NaO8 (F222)

The starting structure is a guess, made by putting other elements into another crystal's structure, and relaxing or resizing it with learned potentials.

How was it computed?
The geometry is from PBEsol (our DFT code, 420 eV cutoff) under symmetry constraints. Values from the hybrid HSE06 (our DFT code) follow a separate relaxation.

Computing times, on virtual CPUs of a shared AMD EPYC server
Method | k-points | One run
PBEsol (our DFT code) | 7×7×7 | 29 s on 1 CPU
HSE06 (our DFT code) | 7×7×7 | 55 s on 4 CPUs
One run is the wall time to compute the 9-atom cell from scratch, at fixed geometry with those k-points, plus any analysis of its bands, orbitals and charges, which differs between methods.

The relaxed crystal lies within 0.1 Å of the higher symmetry I-4m2. In a test of crystals so near a higher symmetry, about one in twenty had stopped over 1 meV per atom short of its minimum. PBEsol: This metal's phonons change too much with the k-mesh or smearing to give. HSE06 tends to make a metal's bands too wide and its moments too large, so a GGA is often nearer to measurement. The density of states is a broadened average over interpolated bands, and can be 20% or more from the value at the Fermi level itself.

What does the calculation predict?
Formation energy (eV/atom): PBEsol gives −0.357, HSE06 gives 0.125
Volume per atom (Å³): PBEsol gives 12.58, HSE06 gives 12.98
Density of states at E_F (states/eV per atom): PBEsol gives 0.36, HSE06 gives 0.26

It has no band gap in PBEsol, and the states at the Fermi level are mainly O p. It has none in HSE06 either. PBEsol in the program Quantum ESPRESSO has no result, as it relaxes the crystal to another structure. OptPBE-vdW in the program VASP has no result, as it relaxes the crystal to another structure.

What is known of its stability?
At 0 K, PBEsol finds it unstable, with imaginary vibration at the zone centre (down to 94i cm⁻¹).

Where are the atoms?
The crystal is orthorhombic (F222). Its primitive cell in fractional coordinates:
a, b, c = 4.996, 4.996, 5.753 Å; α, β, γ = 115.86°, 115.86°, 89.75°
O 0.5547 0.5704 0.6352
O 0.4296 0.4453 0.3648
O 0.009 0.1364 0.6352
O 0.8636 0.991 0.3648
O 0.8619 0.4437 0.3648
O 0.5563 0.1381 0.6352
O 0.0073 0.5687 0.6352
O 0.4313 0.9927 0.3648
Na 0.9642 0.0358 0